Relaxed structures from a DFT study of a free-standing 0.18 nm thick (100) film of Cu (Fm-3m); 1 atomic layer

They can include metastable forms, forms that only their symmetry keeps from distorting, and reference structures, such as a clean host or a free molecule. Many lattices were held, and may come from another functional.

A film (1 Cu atom), relaxed in PBEsol:
1
Lattice="2.5284 0 0 0 2.5284 0 0 0 15" pbc="T T F"
Cu 0 0 7.5

A film (1 Cu atom), relaxed in r2SCAN:
1
Lattice="2.5284 0 0 0 2.5284 0 0 0 15" pbc="T T F"
Cu 0 0 7.5
